Relaxed structures from a DFT study of interstitial Al at the Lomer edge dislocation in Si (Fd-3m)

They can include metastable forms and reference structures, such as a clean host or a free molecule. Learned potentials proposed many of the starting structures, and made any amorphous part.

The defect in the dipole's cell (AlSi560, charge -1), relaxed in r2SCAN:
561
Lattice="19.118 -19.3038 -1.9265 19.1181 19.3038 1.9234 0 0 15.3992" pbc="T T T"
Si 29.244 -4.519 -0.066
Si 19.226 -17.239 0.002
Si 21.236 -15.86 0
Si 17.43 -15.815 0.008
Si 15.885 -11.689 0.001
Si 19.64 -11.718 0.011
Si 23.458 -11.741 0.011
Si 12.118 -11.58 0.001
Si 25.425 -10.386 0.019
Si 14.037 -10.309 0.001
Si 17.773 -10.326 0.002
Si 21.552 -10.334 0.009
Si 8.273 -6.485 0
Si 12.105 -6.483 0
Si 15.807 -6.319 0.001
Si 19.5 -6.2 0.001
Si 23.358 -6.173 0.004
Si 27.313 -6.022 -0.012
Si 31.251 -5.963 -0.039
Si 10.188 -5.245 0
Si 6.494 -5.032 0
Si 13.883 -5.03 0
Si 17.55 -4.818 -0.001
Si 21.356 -4.809 -0.001
Si 25.233 -4.743 -0.003
Si 33.355 -4.698 -0.03
Si 9.005 -1.247 0
Si 11.383 -1.246 0
Si 5.433 -0.762 0.002
Si 14.956 -0.76 0
Si 1.579 -0.697 0.002
Si 18.816 -0.705 0.001
Si 22.675 -0.667 0.001
Si 35.961 -0.652 0
Si 26.611 -0.571 -0.014
Si 32.079 -0.498 -0.028
Si 18.869 -18.587 1.922
Si 17.607 -14.463 1.923
Si 21.405 -14.494 1.927
Si 19.55 -13.092 1.924
Si 23.397 -13.138 1.93
Si 15.824 -13.005 1.924
Si 10.188 -9.03 1.924
Si 14.037 -9.022 1.924
Si 17.768 -8.989 1.925
Si 21.544 -8.943 1.926
Si 25.436 -8.927 1.926
Si 29.306 -8.89 1.916
Si 8.261 -7.761 1.925
Si 12.115 -7.758 1.924
Si 15.878 -7.632 1.925
Si 19.608 -7.565 1.925
Si 23.454 -7.564 1.928
Si 27.355 -7.465 1.919
Si 10.191 -3.997 1.924
Si 6.587 -3.73 1.924
Si 13.796 -3.727 1.924
Si 17.368 -3.46 1.924
Si 21.188 -3.436 1.923
Si 25.132 -3.342 1.921
Si 33.483 -3.328 1.914
Si 29.304 -3.087 1.893
Si 8.505 -2.481 1.924
Si 11.878 -2.481 1.925
Si 4.998 -2.099 1.924
Si 15.385 -2.096 1.924
Si 19.174 -2.051 1.924
Si 23.027 -2.019 1.923
Si 35.593 -2.008 1.918
Si 27.031 -1.899 1.918
Si 31.599 -1.871 1.889
Si 7.952 1.903 1.926
Si 12.441 1.905 1.925
Si 3.961 2.031 1.927
Si 16.433 2.031 1.925
Si 20.285 2.06 1.926
Si 24.086 2.089 1.922
Si 34.575 2.124 1.935
Si 27.632 2.43 1.906
Si 31.014 2.449 1.914
Si 10.196 3.126 1.926
Si 6.06 3.353 1.927
Si 14.332 3.357 1.925
Si 18.272 3.448 1.926
Si 22.104 3.457 1.924
Si 25.711 3.686 1.916
Si 32.934 3.705 1.92
Si 29.316 3.956 1.914
Si 8.256 7.498 1.928
Si 12.125 7.507 1.925
Si 16.025 7.592 1.923
Si 19.874 7.565 1.925
Si 23.62 7.598 1.921
Si 27.382 7.716 1.921
Si 10.188 8.95 1.926
Si 14.047 8.966 1.921
Si 17.954 8.965 1.925
Si 21.732 8.968 1.923
Si 25.462 8.987 1.922
Si 29.307 8.991 1.923
Si 23.688 12.981 1.924
Si 19.989 13.106 1.924
Si 16.117 13.16 1.916
Si 18.136 14.509 1.917
Si 21.944 14.485 1.923
Si 19.223 -17.243 3.845
Si 21.232 -15.866 3.845
Si 17.428 -15.817 3.837
Si 15.886 -11.689 3.847
Si 19.643 -11.718 3.837
Si 23.47 -11.727 3.846
Si 12.118 -11.58 3.847
Si 25.442 -10.359 3.847
Si 14.038 -10.309 3.847
Si 17.774 -10.326 3.847
Si 21.555 -10.333 3.842
Si 8.272 -6.484 3.849
Si 12.107 -6.481 3.848
Si 15.813 -6.317 3.848
Si 19.512 -6.196 3.848
Si 23.381 -6.161 3.848
Si 27.341 -6.016 3.848
Si 31.269 -5.998 3.847
Si 10.189 -5.244 3.849
Si 6.492 -5.032 3.849
Si 13.887 -5.029 3.848
Si 17.56 -4.818 3.848
Si 21.374 -4.807 3.848
Si 25.269 -4.734 3.848
Si 33.343 -4.718 3.847
Si 29.306 -4.536 3.848
Si 9.002 -1.247 3.848
Si 11.382 -1.246 3.849
Si 5.424 -0.765 3.849
Si 14.962 -0.762 3.848
Si 1.56 -0.704 3.849
Si 18.827 -0.707 3.848
Si 22.697 -0.667 3.848
Si 35.927 -0.661 3.846
Si 26.645 -0.554 3.847
Si 31.989 -0.544 3.847
Si 7.556 0.549 3.849
Si 12.832 0.551 3.849
Si 3.622 0.674 3.849
Si 16.767 0.675 3.848
Si 20.636 0.714 3.848
Si 24.512 0.758 3.848
Si 34.126 0.779 3.845
Si 28.128 1.216 3.847
Si 30.514 1.227 3.847
Si 14.209 4.758 3.85
Si 18.095 4.821 3.849
Si 21.918 4.812 3.848
Si 25.615 4.986 3.848
Si 33.017 5.004 3.847
Si 29.31 5.196 3.848
Si 19.969 6.198 3.849
Si 23.689 6.284 3.848
Si 27.395 6.44 3.848
Si 31.226 6.444 3.847
Si 21.73 10.306 3.848
Si 25.46 10.273 3.848
Si 14.044 10.413 3.84
Si 17.953 10.359 3.847
Si 19.889 11.737 3.848
Si 23.62 11.666 3.848
Si 16.041 11.757 3.843
Si 12.117 11.88 3.828
Si 22.131 15.842 3.848
Si 18.311 15.875 3.847
Si 20.329 17.258 3.847
Si 10.197 4.59 3.851
Si 6.182 4.752 3.851
Si 8.238 6.054 3.852
Si 12.153 6.06 3.851
Si 16.097 6.19 3.85
Si 17.633 -14.434 5.738
Si 18.89 -18.579 5.773
Si 21.411 -14.491 5.763
Si 19.567 -13.074 5.754
Si 23.401 -13.138 5.762
Si 15.829 -13.001 5.771
Si 10.19 -9.03 5.773
Si 14.038 -9.023 5.771
Si 17.77 -8.991 5.77
Si 21.539 -8.952 5.767
Si 25.436 -8.928 5.769
Si 29.306 -8.89 5.778
Si 8.261 -7.761 5.773
Si 12.117 -7.759 5.772
Si 15.879 -7.633 5.771
Si 19.609 -7.566 5.769
Si 23.45 -7.569 5.766
Si 27.354 -7.465 5.776
Si 10.191 -3.997 5.773
Si 6.586 -3.729 5.773
Si 13.796 -3.727 5.773
Si 17.368 -3.461 5.772
Si 21.188 -3.437 5.772
Si 25.133 -3.342 5.775
Si 33.482 -3.329 5.78
Si 29.304 -3.087 5.802
Si 8.504 -2.481 5.773
Si 11.878 -2.481 5.773
Si 4.998 -2.099 5.774
Si 15.385 -2.096 5.772
Si 19.174 -2.051 5.772
Si 23.027 -2.02 5.773
Si 35.593 -2.008 5.774
Si 27.031 -1.898 5.777
Si 31.599 -1.871 5.805
Si 7.952 1.901 5.772
Si 12.441 1.904 5.773
Si 3.961 2.029 5.772
Si 16.433 2.03 5.772
Si 20.285 2.06 5.771
Si 24.086 2.089 5.773
Si 34.573 2.122 5.757
Si 27.632 2.429 5.788
Si 31.013 2.448 5.782
Si 10.197 3.125 5.773
Si 6.061 3.351 5.772
Si 14.333 3.356 5.773
Si 18.272 3.448 5.773
Si 22.104 3.456 5.772
Si 25.711 3.686 5.779
Si 32.933 3.703 5.774
Si 29.316 3.954 5.781
Si 8.262 7.509 5.773
Si 12.126 7.515 5.773
Si 16.022 7.598 5.774
Si 19.872 7.567 5.773
Si 23.62 7.598 5.775
Si 27.382 7.716 5.774
Si 10.194 8.966 5.773
Si 14.045 8.979 5.774
Si 17.952 8.969 5.773
Si 21.732 8.969 5.774
Si 25.462 8.986 5.774
Si 29.307 8.991 5.772
Si 23.685 12.983 5.772
Si 19.984 13.107 5.773
Si 16.115 13.153 5.774
Si 18.125 14.504 5.773
Si 21.938 14.484 5.773
Si 19.253 -17.227 7.691
Si 21.255 -15.853 7.694
Si 17.495 -15.754 7.659
Si 15.89 -11.689 7.695
Si 19.635 -11.728 7.691
Si 23.457 -11.743 7.684
Si 12.123 -11.576 7.698
Si 25.424 -10.387 7.676
Si 14.042 -10.307 7.696
Si 17.775 -10.325 7.694
Si 21.548 -10.342 7.69
Si 8.273 -6.485 7.697
Si 12.105 -6.483 7.697
Si 15.807 -6.321 7.696
Si 19.5 -6.202 7.694
Si 23.357 -6.176 7.689
Si 27.314 -6.022 7.708
Si 31.251 -5.962 7.735
Si 10.189 -5.245 7.697
Si 6.495 -5.032 7.698
Si 13.884 -5.031 7.697
Si 17.551 -4.819 7.697
Si 21.355 -4.81 7.696
Si 25.232 -4.745 7.697
Si 33.355 -4.699 7.724
Si 9.005 -1.248 7.697
Si 11.383 -1.246 7.698
Si 5.433 -0.763 7.697
Si 14.956 -0.761 7.696
Si 1.579 -0.698 7.696
Si 18.816 -0.706 7.695
Si 22.675 -0.667 7.696
Si 35.96 -0.653 7.693
Si 26.609 -0.57 7.707
Si 32.077 -0.5 7.724
Si 7.562 0.551 7.697
Si 12.829 0.552 7.697
Si 3.634 0.678 7.697
Si 16.761 0.676 7.697
Si 20.624 0.716 7.695
Si 24.495 0.756 7.699
Si 34.177 0.807 7.678
Si 28.134 1.179 7.714
Si 30.527 1.21 7.711
Si 10.198 4.59 7.696
Si 6.185 4.752 7.694
Si 14.209 4.757 7.697
Si 18.096 4.821 7.697
Si 21.917 4.815 7.696
Si 25.62 4.985 7.708
Si 33.019 5.009 7.697
Si 29.318 5.2 7.707
Si 8.24 6.054 7.694
Si 12.154 6.059 7.696
Si 16.097 6.189 7.697
Si 19.968 6.199 7.696
Si 23.691 6.283 7.702
Si 27.398 6.44 7.702
Si 31.231 6.451 7.697
Si 21.728 10.308 7.697
Si 25.459 10.276 7.696
Si 14.043 10.412 7.708
Si 17.953 10.358 7.7
Si 19.888 11.738 7.698
Si 23.619 11.668 7.696
Si 16.041 11.757 7.704
Si 12.117 11.88 7.72
Si 22.13 15.842 7.698
Si 18.311 15.875 7.699
Si 20.328 17.258 7.698
Si 29.244 -4.515 7.763
Si 34.671 2.217 9.544
Si 18.942 -18.568 9.623
Si 21.415 -14.487 9.621
Si 17.623 -14.449 9.622
Si 19.56 -13.083 9.621
Si 23.405 -13.13 9.619
Si 15.835 -12.996 9.623
Si 10.189 -9.029 9.623
Si 14.037 -9.024 9.622
Si 17.764 -8.993 9.621
Si 21.526 -8.959 9.616
Si 25.397 -8.975 9.595
Si 29.29 -8.911 9.621
Si 8.261 -7.76 9.623
Si 12.116 -7.759 9.622
Si 15.875 -7.633 9.622
Si 19.6 -7.568 9.619
Si 23.433 -7.58 9.613
Si 27.298 -7.542 9.585
Si 10.193 -4 9.623
Si 6.601 -3.732 9.623
Si 13.787 -3.731 9.622
Si 17.336 -3.464 9.622
Si 21.11 -3.448 9.621
Si 24.946 -3.377 9.624
Si 33.684 -3.323 9.647
Si 8.513 -2.481 9.623
Si 11.875 -2.482 9.622
Si 5.023 -2.096 9.624
Si 15.367 -2.095 9.622
Si 19.129 -2.053 9.621
Si 22.919 -2.026 9.625
Si 26.778 -1.954 9.639
Si 35.711 -2.003 9.626
Si 7.96 1.904 9.621
Si 12.441 1.905 9.622
Si 3.977 2.035 9.62
Si 16.431 2.032 9.622
Si 20.283 2.062 9.62
Si 24.08 2.096 9.62
Si 27.658 2.414 9.64
Si 31.03 2.439 9.634
Si 10.199 3.127 9.621
Si 6.07 3.356 9.62
Si 14.332 3.357 9.622
Si 18.272 3.449 9.621
Si 22.101 3.462 9.62
Si 25.727 3.673 9.633
Si 32.949 3.707 9.623
Si 29.333 3.95 9.635
Si 8.256 7.497 9.62
Si 12.125 7.506 9.622
Si 16.025 7.591 9.624
Si 19.874 7.564 9.622
Si 23.617 7.603 9.623
Si 27.382 7.723 9.622
Si 10.188 8.949 9.621
Si 14.047 8.965 9.626
Si 17.954 8.964 9.623
Si 21.729 8.971 9.622
Si 25.46 8.991 9.622
Si 29.31 8.993 9.622
Si 23.687 12.982 9.621
Si 19.988 13.107 9.622
Si 16.118 13.159 9.631
Si 18.135 14.509 9.629
Si 21.943 14.485 9.623
Si 28.818 -3.23 9.777
Si 32.098 -1.644 9.781
Si 15.891 -11.688 11.55
Si 23.463 -11.734 11.548
Si 12.124 -11.576 11.548
Si 25.432 -10.374 11.548
Si 14.043 -10.306 11.549
Si 17.777 -10.324 11.549
Si 21.549 -10.337 11.548
Si 8.272 -6.486 11.549
Si 12.101 -6.485 11.548
Si 15.797 -6.323 11.548
Si 19.478 -6.208 11.547
Si 23.311 -6.196 11.547
Si 27.151 -6.213 11.545
Si 31.199 -5.983 11.547
Si 10.186 -5.245 11.549
Si 6.495 -5.032 11.549
Si 13.877 -5.031 11.548
Si 17.535 -4.819 11.548
Si 21.324 -4.815 11.547
Si 25.17 -4.772 11.547
Si 28.997 -4.797 11.548
Si 33.358 -4.72 11.547
Si 9.01 -1.248 11.548
Si 11.386 -1.248 11.548
Si 5.451 -0.761 11.549
Si 14.951 -0.759 11.548
Si 1.621 -0.691 11.549
Si 18.804 -0.705 11.547
Si 22.65 -0.665 11.548
Si 26.546 -0.562 11.546
Si 36.033 -0.626 11.546
Si 32.527 -0.221 11.544
Si 7.572 0.554 11.548
Si 12.827 0.553 11.548
Si 3.66 0.685 11.549
Si 16.755 0.677 11.547
Si 20.611 0.718 11.547
Si 24.464 0.769 11.548
Si 28.155 1.125 11.546
Si 30.592 1.149 11.548
Si 34.452 1.054 11.543
Si 10.197 4.588 11.548
Si 6.184 4.752 11.547
Si 14.209 4.756 11.548
Si 18.098 4.818 11.548
Si 21.918 4.814 11.548
Si 25.618 4.991 11.547
Si 33.03 5.011 11.546
Si 29.319 5.213 11.547
Si 8.237 6.051 11.547
Si 12.152 6.057 11.548
Si 16.099 6.185 11.548
Si 19.969 6.198 11.548
Si 23.689 6.287 11.547
Si 27.397 6.447 11.547
Si 31.238 6.452 11.546
Si 21.728 10.309 11.546
Si 25.458 10.277 11.547
Si 17.955 10.354 11.547
Si 16.041 11.747 11.549
Si 19.888 11.738 11.547
Si 23.618 11.669 11.546
Si 22.168 15.841 11.547
Si 19.253 -17.226 11.554
Si 21.255 -15.852 11.55
Si 17.495 -15.754 11.585
Si 19.637 -11.726 11.55
Al 30.291 -2.08 11.554
Si 14.041 10.403 11.553
Si 12.105 11.86 11.558
Si 18.399 15.877 11.553
Si 20.386 17.266 11.551
Si 28.818 -3.235 13.32
Si 32.101 -1.637 13.314
Si 33.682 -3.322 13.446
Si 18.891 -18.577 13.473
Si 21.415 -14.486 13.478
Si 17.635 -14.432 13.506
Si 19.569 -13.07 13.489
Si 23.405 -13.13 13.477
Si 15.83 -13 13.475
Si 10.188 -9.031 13.474
Si 14.035 -9.024 13.475
Si 17.763 -8.993 13.476
Si 21.527 -8.958 13.478
Si 25.397 -8.974 13.499
Si 29.29 -8.91 13.473
Si 8.261 -7.761 13.474
Si 12.115 -7.759 13.474
Si 15.874 -7.633 13.475
Si 19.599 -7.568 13.476
Si 23.433 -7.579 13.481
Si 27.299 -7.54 13.507
Si 10.193 -3.999 13.474
Si 6.6 -3.732 13.474
Si 13.787 -3.73 13.474
Si 17.336 -3.463 13.473
Si 21.11 -3.447 13.472
Si 24.947 -3.375 13.47
Si 8.512 -2.48 13.473
Si 11.875 -2.481 13.475
Si 5.023 -2.095 13.474
Si 15.367 -2.094 13.473
Si 19.13 -2.052 13.473
Si 22.919 -2.026 13.471
Si 26.781 -1.955 13.453
Si 35.711 -2.002 13.466
Si 7.959 1.904 13.475
Si 12.441 1.905 13.474
Si 3.977 2.035 13.477
Si 16.431 2.031 13.474
Si 20.284 2.061 13.475
Si 24.08 2.096 13.476
Si 34.671 2.216 13.545
Si 27.658 2.414 13.452
Si 31.03 2.439 13.461
Si 10.199 3.126 13.475
Si 6.069 3.356 13.475
Si 14.332 3.357 13.474
Si 18.272 3.448 13.474
Si 22.101 3.462 13.475
Si 25.727 3.673 13.461
Si 32.95 3.708 13.47
Si 29.333 3.95 13.458
Si 8.253 7.495 13.474
Si 12.124 7.505 13.474
Si 16.026 7.589 13.474
Si 19.873 7.565 13.473
Si 23.617 7.603 13.471
Si 27.382 7.724 13.472
Si 10.183 8.945 13.474
Si 14.047 8.961 13.474
Si 17.953 8.964 13.473
Si 21.729 8.972 13.472
Si 25.46 8.992 13.472
Si 29.31 8.994 13.471
Si 23.689 12.981 13.473
Si 16.118 13.143 13.474
Si 19.991 13.104 13.473
Si 18.141 14.508 13.473
Si 21.947 14.486 13.473
Si 7.562 0.552 15.4
Si 12.829 0.552 15.4
Si 3.635 0.679 15.401
Si 16.761 0.676 15.399
Si 20.624 0.716 15.401
Si 24.496 0.755 15.396
Si 34.179 0.809 15.413
Si 28.134 1.179 15.379
Si 30.528 1.211 15.385
Si 10.197 4.588 15.4
Si 6.184 4.752 15.401
Si 14.209 4.756 15.399
Si 18.097 4.819 15.399
Si 21.917 4.815 15.4
Si 25.621 4.985 15.386
Si 33.02 5.01 15.396
Si 29.319 5.2 15.387
Si 8.237 6.051 15.402
Si 12.152 6.057 15.4
Si 16.099 6.185 15.399
Si 19.969 6.199 15.399
Si 23.692 6.283 15.392
Si 27.399 6.441 15.392
Si 31.231 6.452 15.396
Si 21.729 10.308 15.398
Si 25.459 10.275 15.398
Si 14.041 10.404 15.394
Si 17.955 10.354 15.4
Si 16.041 11.747 15.398
Si 19.888 11.737 15.399
Si 23.619 11.668 15.398
Si 12.106 11.861 15.389
Si 22.168 15.841 15.398
Si 18.398 15.878 15.393
Si 20.386 17.266 15.395
